Relaxed point defects in Ge3Sn7O20 (P2/c)

Each is one defect in a periodic cell, named by the atoms that it adds and removes. Nearby atoms may have rearranged, and its site needn't be the most stable one. Unless it was free, the lattice is the bulk crystal's, which may come from another functional.

One interstitial Ge atom (Ge25O160Sn56, charge +2), loosely relaxed in r2SCAN:
241
Lattice="0 11.2015 0 -0.0405 5.6007 -10.1642 -23.1651 0 -0.0922" pbc="T T T"
O -19.864 7.855 -9.985
O -19.662 10.643 -9.973
O -10.331 10.737 -9.952
O -19.86 13.457 -9.983
O -19.669 16.242 -9.958
O -15.313 7.863 -9.937
O -15.324 13.466 -9.932
O -10.334 16.31 -9.873
O -5.938 7.83 -9.788
O -10.486 7.861 -9.777
O -1.029 10.65 -9.807
O -5.946 13.43 -9.764
O -10.451 13.517 -9.755
O -1.024 16.246 -9.803
O -15.126 10.507 -9.722
O -15.154 16.107 -9.676
O -1.186 7.71 -9.617
O -5.775 10.52 -9.628
O -1.187 13.312 -9.613
O -5.771 16.121 -9.61
Sn -18.573 6.574 -9.093
Sn -20.985 9.375 -9.093
Sn -18.569 12.175 -9.092
Sn -20.991 14.969 -9.086
Sn -9.133 6.586 -8.96
Ge -16.323 9.261 -9.02
Sn -11.606 9.478 -8.992
Sn -9.114 12.193 -8.995
Ge -16.337 14.843 -8.99
Ge -0.034 6.441 -8.899
Sn -14.118 6.59 -8.9
Ge -6.896 9.243 -8.901
Ge -0.035 12.042 -8.898
Sn -14.1 12.186 -8.932
Ge -6.912 14.864 -8.872
Sn -11.629 15.079 -8.904
Sn -4.664 6.574 -8.799
Sn -2.244 9.369 -8.804
Sn -4.661 12.175 -8.799
Sn -2.251 14.976 -8.797
O -17.456 4.919 -8.262
O -22.048 7.711 -8.275
O -17.462 10.519 -8.28
O -22.049 13.31 -8.271
O -8.106 4.907 -8.168
O -8.08 10.508 -8.217
O -22.204 5.049 -8.081
O -17.291 7.83 -8.128
O -12.779 7.911 -8.138
O -22.209 10.646 -8.085
O -17.298 13.432 -8.102
O -12.745 13.46 -8.118
O -7.912 7.868 -7.958
O -12.901 10.707 -8.02
O -7.922 13.466 -7.954
O -3.57 5.044 -7.915
O -12.905 5.133 -7.942
O -3.376 7.858 -7.905
O -3.563 10.644 -7.931
O -3.372 13.456 -7.904
O -19.646 6.175 -7.417
O -19.852 8.962 -7.448
O -15.318 8.967 -7.403
O -10.267 11.729 -7.368
O -19.663 11.774 -7.429
O -15.312 14.55 -7.382
O -19.852 14.563 -7.442
O -10.289 6.159 -7.292
O -1.019 6.171 -7.265
O -10.484 9.007 -7.31
O -1.019 11.771 -7.264
O -5.938 9.004 -7.237
O -15.127 11.905 -7.179
O -10.542 14.586 -7.243
O -5.943 14.592 -7.236
O -15.081 6.326 -7.107
O -5.754 6.31 -7.081
O -1.181 9.108 -7.074
O -5.757 11.904 -7.088
O -1.175 14.71 -7.076
Sn -18.547 4.631 -6.551
Sn -20.977 7.445 -6.552
Sn -11.628 7.485 -6.565
Sn -18.561 10.247 -6.562
Ge -16.348 7.583 -6.506
Sn -9.093 10.229 -6.469
Sn -11.637 12.928 -6.497
Sn -20.979 13.047 -6.547
Ge -16.313 13.152 -6.465
Sn -14.064 4.573 -6.368
Sn -9.167 4.598 -6.441
Ge -0.025 4.777 -6.356
Ge -6.876 7.582 -6.368
Sn -14.065 10.219 -6.393
Ge -0.026 10.375 -6.357
Ge -6.899 13.164 -6.354
Sn -2.243 7.443 -6.258
Sn -4.648 10.252 -6.264
Sn -2.236 13.05 -6.259
Sn -4.669 4.64 -6.25
O -22.038 3.508 -5.731
O -8.052 6.25 -5.688
O -17.434 6.298 -5.73
O -22.036 9.107 -5.733
O -17.456 11.895 -5.732
O -17.284 3.366 -5.56
O -17.318 8.977 -5.573
O -8.043 11.873 -5.642
O -12.729 3.3 -5.541
O -22.197 6.171 -5.543
O -12.675 8.968 -5.525
O -12.902 11.708 -5.457
O -22.199 11.771 -5.543
O -7.938 3.349 -5.405
O -3.363 3.366 -5.365
O -3.569 6.175 -5.38
O -7.945 8.898 -5.392
O -3.373 8.959 -5.362
O -3.557 11.777 -5.383
O -12.818 6.214 -5.335
O -19.637 5.036 -4.886
O -19.85 7.85 -4.902
O -15.309 7.939 -4.92
O -19.645 10.643 -4.885
O -19.846 13.455 -4.9
O -10.195 10.562 -4.787
O -10.458 13.278 -4.823
O -15.297 13.444 -4.842
O -10.408 4.981 -4.655
O -1.008 5.05 -4.722
O -10.556 7.582 -4.667
O -5.961 7.804 -4.678
O -15.161 10.509 -4.67
O -1.007 10.647 -4.723
O -5.919 13.424 -4.717
O -15.129 4.884 -4.647
O -5.769 4.913 -4.53
O -1.168 7.713 -4.536
O -5.744 10.516 -4.546
O -1.167 13.312 -4.534
Sn -20.967 3.773 -4.007
Sn -18.552 6.574 -4.023
Sn -20.965 9.372 -4.008
Sn -18.55 12.177 -4.016
Sn -11.597 3.416 -3.863
Ge -16.325 3.607 -3.919
Ge -11.596 6.225 -3.867
Sn -8.805 6.6 -3.892
Ge -16.341 9.272 -3.941
Sn -11.596 9.496 -3.864
Sn -9.076 12.121 -3.89
Ge -6.87 3.607 -3.81
Ge -0.014 6.444 -3.816
Sn -14.396 6.602 -3.828
Ge -6.852 9.273 -3.787
Ge -0.014 12.042 -3.816
Sn -14.114 12.121 -3.838
Sn -2.228 3.773 -3.719
Sn -4.642 6.575 -3.705
Sn -2.229 9.373 -3.718
Sn -4.643 12.179 -3.713
O -22.029 2.111 -3.19
O -17.425 4.912 -3.197
O -22.027 7.712 -3.187
O -17.449 10.514 -3.179
O -8.065 4.88 -3.08
O -12.787 4.983 -3.074
O -12.639 7.578 -3.06
O -8.031 10.508 -3.056
O -17.276 2.222 -3.01
O -22.184 5.05 -3.002
O -17.234 7.802 -3.05
O -22.185 10.647 -3.001
O -12.737 2.078 -2.904
O -7.897 2.243 -2.884
O -12.996 10.562 -2.94
O -3.35 2.255 -2.824
O -3.555 5.039 -2.84
O -7.885 7.94 -2.809
O -3.346 7.852 -2.823
O -3.546 10.646 -2.841
O -19.829 3.364 -2.363
O -10.375 6.21 -2.393
O -19.818 8.957 -2.366
O -15.256 3.346 -2.326
O -19.627 6.173 -2.349
O -15.245 8.894 -2.337
O -10.293 11.703 -2.274
O -19.639 11.776 -2.346
O -10.463 3.296 -2.189
O -5.909 3.366 -2.17
O -0.999 6.17 -2.184
O -10.516 8.964 -2.205
O -5.872 8.977 -2.156
O -0.997 11.77 -2.183
O -15.152 11.871 -2.088
O -1.155 3.509 -1.996
O -15.148 6.248 -2.034
O -5.762 6.298 -2.001
O -1.156 9.108 -1.994
O -5.738 11.896 -1.998
Sn -20.957 1.848 -1.467
Sn -18.526 4.64 -1.477
Sn -20.95 7.443 -1.467
Sn -18.547 10.252 -1.463
Ge -16.294 1.961 -1.374
Sn -9.129 4.567 -1.358
Ge -16.32 7.583 -1.357
Ge -6.879 1.951 -1.263
Sn -14.03 4.593 -1.287
Ge -0.004 4.777 -1.277
Sn -14.101 10.226 -1.26
Sn -9.128 10.217 -1.333
Ge -0.003 10.375 -1.276
Sn -11.557 1.723 -1.231
Sn -2.214 1.846 -1.179
Sn -4.648 4.631 -1.177
Sn -2.215 7.446 -1.174
Sn -11.559 7.481 -1.161
Ge -6.845 7.582 -1.223
Sn -4.633 10.248 -1.165
O -22.017 3.508 -0.651
O -22.011 9.107 -0.653
O -17.439 0.701 -0.642
O -8.069 0.703 -0.55
O -17.443 6.31 -0.647
O -8.114 6.325 -0.624
O -22.177 0.57 -0.462
O -17.248 3.391 -0.494
O -12.651 3.383 -0.488
O -22.176 6.172 -0.462
O -17.254 9.005 -0.491
O -12.927 0.525 -0.363
O -12.904 6.155 -0.438
O -12.708 9.004 -0.422
O -3.532 0.574 -0.299
O -7.879 3.348 -0.346
O -3.34 3.364 -0.286
O -3.55 6.176 -0.313
O -7.873 8.968 -0.327
O -3.34 8.963 -0.28

One interstitial Ge atom (Ge25O160Sn56, charge +3, atomic moments summing to 0.9 μB), loosely relaxed in r2SCAN:
241
Lattice="0 11.2015 0 -0.0405 5.6007 -10.1642 -23.1651 0 -0.0922" pbc="T T T"
O -19.859 7.857 -9.988
O -19.654 10.641 -9.974
O -10.333 10.733 -9.951
O -19.855 13.459 -9.987
O -19.662 16.241 -9.957
O -15.304 7.864 -9.938
O -15.315 13.466 -9.934
O -10.335 16.306 -9.87
O -5.947 7.829 -9.786
O -10.492 7.856 -9.774
O -1.03 10.651 -9.808
O -5.957 13.429 -9.762
O -10.457 13.511 -9.757
O -1.025 16.247 -9.804
O -15.118 10.507 -9.724
O -15.146 16.106 -9.674
O -1.189 7.71 -9.616
O -5.784 10.522 -9.63
O -1.19 13.312 -9.612
O -5.78 16.121 -9.612
Sn -18.573 6.575 -9.094
Sn -20.984 9.376 -9.094
Sn -18.568 12.175 -9.095
Sn -20.991 14.969 -9.087
Sn -9.132 6.586 -8.959
Ge -16.32 9.262 -9.021
Sn -11.606 9.475 -8.992
Sn -9.114 12.191 -8.994
Ge -16.336 14.843 -8.991
Ge -0.034 6.441 -8.899
Sn -14.119 6.589 -8.899
Ge -6.897 9.244 -8.901
Ge -0.036 12.042 -8.899
Sn -14.101 12.185 -8.932
Ge -6.914 14.865 -8.872
Sn -11.629 15.076 -8.903
Sn -4.665 6.576 -8.797
Sn -2.244 9.37 -8.803
Sn -4.66 12.177 -8.798
Sn -2.251 14.978 -8.797
O -17.448 4.919 -8.261
O -22.046 7.711 -8.276
O -17.453 10.519 -8.279
O -22.047 13.31 -8.273
O -8.114 4.907 -8.166
O -8.087 10.506 -8.217
O -22.203 5.05 -8.081
O -17.281 7.828 -8.13
O -12.776 7.907 -8.134
O -22.208 10.647 -8.085
O -17.288 13.43 -8.104
O -12.741 13.456 -8.118
O -7.921 7.869 -7.955
O -12.898 10.704 -8.02
O -7.932 13.468 -7.953
O -3.578 5.043 -7.916
O -12.901 5.131 -7.94
O -3.381 7.86 -7.902
O -3.57 10.643 -7.933
O -3.377 13.459 -7.901
O -19.847 8.961 -7.451
O -19.638 6.178 -7.415
O -15.308 8.964 -7.405
O -10.271 11.727 -7.368
O -19.655 11.776 -7.429
O -15.303 14.546 -7.384
O -19.847 14.561 -7.445
O -10.295 6.158 -7.289
O -1.02 6.171 -7.265
O -10.488 9.008 -7.308
O -1.02 11.77 -7.265
O -5.948 9.006 -7.235
O -15.118 11.905 -7.178
O -10.543 14.587 -7.243
O -5.954 14.595 -7.233
O -15.072 6.326 -7.105
O -5.765 6.309 -7.082
O -1.184 9.108 -7.073
O -5.765 11.903 -7.09
O -1.177 14.711 -7.075
Sn -18.547 4.63 -6.553
Sn -20.978 7.445 -6.553
Sn -11.628 7.486 -6.56
Sn -18.56 10.246 -6.563
Ge -16.346 7.583 -6.507
Sn -9.092 10.228 -6.468
Sn -11.635 12.927 -6.496
Sn -20.978 13.046 -6.548
Ge -16.312 13.152 -6.465
Sn -14.066 4.57 -6.37
Sn -9.168 4.597 -6.44
Ge -0.025 4.777 -6.357
Ge -6.879 7.583 -6.368
Sn -14.067 10.218 -6.394
Ge -0.026 10.375 -6.358
Ge -6.901 13.163 -6.354
Sn -2.243 7.443 -6.258
Sn -4.647 10.251 -6.263
Sn -2.235 13.05 -6.259
Sn -4.669 4.639 -6.248
O -22.035 3.508 -5.733
O -8.065 6.248 -5.686
O -17.423 6.297 -5.728
O -22.034 9.108 -5.735
O -17.448 11.895 -5.729
O -17.272 3.369 -5.561
O -17.308 8.979 -5.575
O -8.051 11.873 -5.642
O -12.725 3.302 -5.542
O -22.196 6.171 -5.543
O -12.67 8.968 -5.521
O -12.899 11.706 -5.457
O -22.198 11.771 -5.543
O -7.949 3.35 -5.403
O -3.368 3.364 -5.362
O -3.578 6.177 -5.381
O -7.956 8.894 -5.391
O -3.379 8.957 -5.359
O -3.564 11.779 -5.385
O -12.817 6.216 -5.333
O -19.629 5.035 -4.884
O -19.845 7.852 -4.905
O -15.297 7.942 -4.922
O -19.637 10.642 -4.884
O -19.84 13.457 -4.903
O -10.2 10.561 -4.787
O -10.461 13.276 -4.822
O -15.287 13.447 -4.843
O -10.418 4.982 -4.653
O -1.009 5.051 -4.723
O -10.556 7.578 -4.666
O -5.976 7.798 -4.674
O -15.152 10.507 -4.669
O -1.009 10.648 -4.723
O -5.931 13.422 -4.716
O -15.116 4.885 -4.646
O -5.78 4.914 -4.531
O -1.171 7.713 -4.535
O -5.752 10.516 -4.549
O -1.169 13.313 -4.533
Sn -20.967 3.773 -4.008
Sn -18.552 6.575 -4.026
Sn -20.965 9.373 -4.009
Sn -18.549 12.179 -4.017
Sn -11.598 3.414 -3.864
Ge -16.321 3.608 -3.919
Ge -11.599 6.226 -3.864
Sn -8.802 6.604 -3.891
Ge -16.34 9.273 -3.942
Sn -11.596 9.495 -3.863
Sn -9.076 12.121 -3.889
Ge -6.873 3.608 -3.809
Ge -0.014 6.445 -3.817
Sn -14.392 6.605 -3.834
Ge -6.853 9.274 -3.786
Ge -0.014 12.042 -3.817
Sn -14.116 12.121 -3.84
Sn -2.228 3.774 -3.718
Sn -4.642 6.577 -3.704
Sn -2.229 9.374 -3.718
Sn -4.643 12.181 -3.712
O -22.026 2.111 -3.192
O -17.413 4.913 -3.196
O -22.025 7.712 -3.189
O -17.44 10.513 -3.177
O -8.078 4.883 -3.081
O -12.776 4.98 -3.074
O -12.639 7.577 -3.059
O -17.219 7.797 -3.053
O -8.04 10.507 -3.056
O -17.265 2.221 -3.011
O -22.183 5.051 -3.002
O -22.183 10.648 -3.001
O -12.734 2.074 -2.904
O -7.907 2.247 -2.883
O -12.992 10.561 -2.939
O -3.355 2.257 -2.821
O -3.563 5.037 -2.842
O -7.898 7.944 -2.805
O -3.351 7.854 -2.82
O -3.554 10.645 -2.842
O -19.823 3.362 -2.367
O -10.378 6.214 -2.395
O -19.812 8.955 -2.369
O -15.243 3.347 -2.327
O -19.618 6.175 -2.349
O -15.234 8.891 -2.339
O -10.297 11.704 -2.274
O -19.631 11.778 -2.345
O -10.467 3.3 -2.189
O -5.92 3.369 -2.168
O -1 6.17 -2.185
O -10.523 8.967 -2.206
O -5.883 8.979 -2.154
O -0.998 11.77 -2.184
O -15.143 11.872 -2.088
O -1.157 3.509 -1.995
O -15.131 6.248 -2.04
O -5.772 6.298 -2.003
O -1.158 9.109 -1.993
O -5.747 11.897 -2
Sn -20.957 1.848 -1.468
Sn -18.525 4.638 -1.479
Sn -20.949 7.442 -1.468
Sn -18.547 10.25 -1.464
Ge -16.292 1.96 -1.374
Sn -9.129 4.568 -1.357
Ge -16.316 7.582 -1.358
Ge -6.881 1.952 -1.262
Sn -14.028 4.594 -1.288
Ge -0.004 4.778 -1.277
Sn -14.102 10.226 -1.259
Sn -9.128 10.219 -1.333
Ge -0.003 10.375 -1.276
Sn -11.558 1.725 -1.231
Sn -2.215 1.846 -1.178
Sn -4.647 4.63 -1.176
Sn -2.215 7.446 -1.173
Sn -11.564 7.482 -1.165
Ge -6.848 7.582 -1.222
Sn -4.633 10.248 -1.164
O -22.015 3.508 -0.653
O -22.008 9.108 -0.655
O -17.431 0.701 -0.64
O -8.077 0.704 -0.551
O -17.431 6.308 -0.647
O -8.124 6.325 -0.625
O -22.176 0.57 -0.463
O -17.238 3.393 -0.497
O -12.65 3.384 -0.488
O -22.175 6.172 -0.462
O -17.244 9.007 -0.494
O -12.924 0.524 -0.362
O -12.899 6.156 -0.439
O -12.705 9.005 -0.422
O -3.54 0.576 -0.3
O -7.889 3.346 -0.344
O -3.344 3.362 -0.284
O -3.558 6.179 -0.315
O -7.884 8.966 -0.325
O -3.345 8.962 -0.278

One interstitial Sn atom (Ge24O160Sn57, charge +4), loosely relaxed in r2SCAN:
241
Lattice="0 11.2015 0 -0.0405 5.6007 -10.1642 -23.1651 0 -0.0922" pbc="T T T"
O -19.843 7.861 -9.979
O -19.637 10.654 -9.979
O -19.837 13.461 -9.979
O -19.643 16.252 -9.961
O -15.3 7.868 -9.937
O -10.299 10.7 -9.862
O -15.304 13.471 -9.937
O -5.954 7.833 -9.788
O -10.507 7.861 -9.79
O -1.036 10.684 -9.81
O -5.945 13.462 -9.784
O -10.353 16.299 -9.844
O -1.01 16.27 -9.797
O -15.113 10.511 -9.734
O -5.78 10.535 -9.684
O -10.453 13.521 -9.741
O -15.142 16.116 -9.689
O -1.174 7.722 -9.605
O -1.162 13.335 -9.559
O -5.778 16.134 -9.589
Sn -18.546 6.581 -9.094
Sn -20.951 9.381 -9.091
Sn -18.538 12.181 -9.099
Sn -20.957 14.978 -9.079
Ge -23.169 6.452 -8.985
Ge -16.308 9.262 -9.022
Ge -6.915 9.274 -8.951
Sn -11.642 9.477 -8.993
Ge -23.164 12.052 -8.973
Sn -9.123 12.194 -8.985
Ge -16.325 14.851 -8.998
Sn -14.121 6.587 -8.91
Sn -9.186 6.577 -8.946
Sn -14.105 12.19 -8.932
Ge -6.926 14.892 -8.851
Sn -11.629 15.067 -8.87
Sn -4.656 6.598 -8.785
Sn -2.218 9.379 -8.804
Sn -4.656 12.186 -8.823
Sn -2.229 15.014 -8.764
O -17.433 4.929 -8.264
O -22.035 7.724 -8.262
O -17.436 10.525 -8.282
O -22.021 13.319 -8.255
O -12.777 7.904 -8.152
O -8.058 10.525 -8.201
O -8.119 4.921 -8.126
O -22.191 5.051 -8.075
O -17.269 7.837 -8.119
O -22.195 10.644 -8.088
O -17.278 13.445 -8.103
O -12.734 13.45 -8.112
O -12.908 5.13 -7.958
O -7.951 7.89 -8.001
O -3.565 10.649 -7.954
O -12.907 10.715 -8.019
O -7.911 13.461 -7.972
O -3.582 5.059 -7.898
O -3.367 7.877 -7.891
O -3.375 13.462 -7.905
O -19.629 6.183 -7.423
O -19.831 8.975 -7.439
O -15.302 8.972 -7.403
O -19.635 11.779 -7.436
O -19.825 14.575 -7.433
O -15.292 14.562 -7.388
O -10.308 6.174 -7.264
O -1.01 6.171 -7.265
O -10.495 9.034 -7.349
O -5.913 8.99 -7.296
O -10.249 11.752 -7.343
O -1.001 11.775 -7.258
O -15.127 11.921 -7.186
O -10.522 14.584 -7.23
O -5.95 14.588 -7.225
O -15.069 6.335 -7.116
O -5.767 6.322 -7.07
O -1.183 9.135 -7.055
O -5.754 11.89 -7.107
O -1.179 14.722 -7.045
Sn -18.525 4.65 -6.552
Sn -11.647 7.544 -6.558
Sn -18.531 10.256 -6.561
Sn -20.949 7.453 -6.547
Ge -16.324 7.589 -6.491
Ge -6.928 7.618 -6.474
Sn -9.109 10.219 -6.474
Sn -11.64 12.928 -6.49
Sn -20.937 13.057 -6.54
Ge -16.305 13.177 -6.465
Sn -14.062 4.597 -6.381
Sn -9.175 4.62 -6.39
Ge -23.164 4.783 -6.438
Sn -14.094 10.251 -6.403
Ge -23.155 10.39 -6.447
Ge -6.915 13.128 -6.38
Sn -4.681 4.633 -6.25
Sn -2.199 7.466 -6.27
Sn -4.636 10.239 -6.277
Sn -2.236 13.043 -6.265
O -22.019 3.516 -5.72
O -17.417 6.307 -5.731
O -8.077 6.307 -5.675
O -22.027 9.111 -5.722
O -17.437 11.913 -5.734
O -12.754 3.295 -5.561
O -17.256 3.389 -5.559
O -17.286 8.981 -5.567
O -8.046 11.852 -5.628
O -22.194 6.19 -5.539
O -12.755 8.997 -5.543
O -12.917 11.722 -5.464
O -22.172 11.784 -5.542
O -7.93 3.297 -5.414
O -12.79 6.207 -5.378
O -3.554 6.162 -5.408
O -7.834 8.963 -5.444
O -3.549 11.753 -5.379
O -3.39 3.366 -5.346
O -3.4 8.919 -5.305
O -19.617 5.053 -4.887
O -19.829 7.858 -4.895
O -15.295 7.902 -4.88
O -19.619 10.653 -4.889
O -19.819 13.464 -4.889
O -10.534 7.853 -4.838
O -10.224 10.577 -4.808
O -10.513 13.253 -4.802
O -15.285 13.454 -4.839
O -10.352 4.781 -4.699
O -1.003 5.061 -4.714
O -15.162 10.511 -4.67
O -0.983 10.669 -4.727
O -5.89 13.358 -4.739
O -15.091 4.901 -4.649
O -5.97 7.679 -4.624
O -5.891 4.887 -4.494
O -1.192 7.706 -4.508
O -5.716 10.464 -4.527
O -1.163 13.307 -4.541
Sn -20.937 3.787 -4.003
Sn -18.523 6.585 -4.021
Sn -20.936 9.383 -4.005
Sn -18.521 12.182 -4.012
Sn -11.665 3.407 -3.871
Ge -16.299 3.628 -3.92
Sn -11.233 6.309 -3.852
Ge -23.156 6.453 -3.897
Sn -14.247 6.593 -3.855
Ge -16.32 9.261 -3.929
Sn -11.614 9.472 -3.901
Ge -23.142 12.058 -3.906
Sn -9.142 12.095 -3.906
Ge -6.888 3.39 -3.793
Sn -7.356 6.288 -3.832
Ge -6.909 9.318 -3.765
Sn -14.126 12.114 -3.844
Sn -2.186 3.748 -3.726
Sn -4.377 6.68 -3.687
Sn -2.168 9.418 -3.701
Sn -4.61 12.143 -3.687
O -22.014 2.132 -3.182
O -17.398 4.926 -3.199
O -22.016 7.724 -3.18
O -17.426 10.518 -3.182
O -8.11 4.658 -3.069
O -12.782 5.003 -3.057
O -17.253 2.24 -3.009
O -22.176 5.057 -2.997
O -12.617 7.655 -3.027
O -17.232 7.825 -3.029
O -8.087 10.501 -3.041
O -12.976 10.572 -2.951
O -22.161 10.66 -3.001
O -12.769 2.078 -2.896
O -7.888 2.107 -2.879
O -3.569 5.019 -2.87
O -3.341 2.257 -2.813
O -7.934 7.903 -2.835
O -3.518 10.646 -2.807
O -3.293 7.955 -2.719
O -19.809 3.38 -2.357
O -19.605 6.182 -2.351
O -19.803 8.97 -2.36
O -15.241 3.367 -2.323
O -15.234 8.922 -2.324
O -10.311 11.719 -2.258
O -19.614 11.784 -2.347
O -10.485 3.299 -2.206
O -5.9 3.299 -2.175
O -1.003 6.175 -2.178
O -5.874 6.32 -2.194
O -10.553 8.991 -2.197
O -0.977 11.775 -2.186
O -10.336 6.202 -2.113
O -15.092 6.28 -2.082
O -5.896 8.998 -2.145
O -15.139 11.883 -2.091
O -1.151 3.518 -1.984
O -1.115 9.124 -1.972
O -5.738 11.863 -1.982
Sn -20.926 1.86 -1.467
Sn -18.5 4.653 -1.481
Sn -20.923 7.454 -1.464
Sn -18.519 10.256 -1.465
Ge -16.281 1.973 -1.377
Ge -23.149 4.785 -1.362
Ge -16.288 7.588 -1.373
Ge -23.127 10.392 -1.356
Sn -14.025 4.629 -1.306
Sn -9.198 4.604 -1.338
Sn -14.087 10.242 -1.268
Sn -9.19 10.228 -1.323
Sn -11.579 1.746 -1.243
Sn -2.19 1.84 -1.169
Ge -6.894 1.902 -1.23
Sn -4.635 4.58 -1.198
Ge -6.903 7.664 -1.195
Sn -11.591 7.517 -1.134
Sn -2.139 7.471 -1.109
Sn -4.616 10.239 -1.134
O -17.402 6.312 -0.655
O -17.417 0.711 -0.645
O -22.004 3.519 -0.641
O -8.059 6.318 -0.588
O -21.988 9.117 -0.637
O -22.156 0.589 -0.459
O -8.092 0.683 -0.515
O -17.233 3.396 -0.492
O -12.657 3.405 -0.499
O -22.171 6.191 -0.461
O -17.235 9.003 -0.489
O -12.925 0.541 -0.372
O -7.893 3.362 -0.383
O -12.898 6.167 -0.416
O -3.62 6.22 -0.401
O -12.714 9.028 -0.385
O -3.534 0.587 -0.283
O -3.329 3.363 -0.282
O -7.909 9.007 -0.311
O -3.313 8.977 -0.241
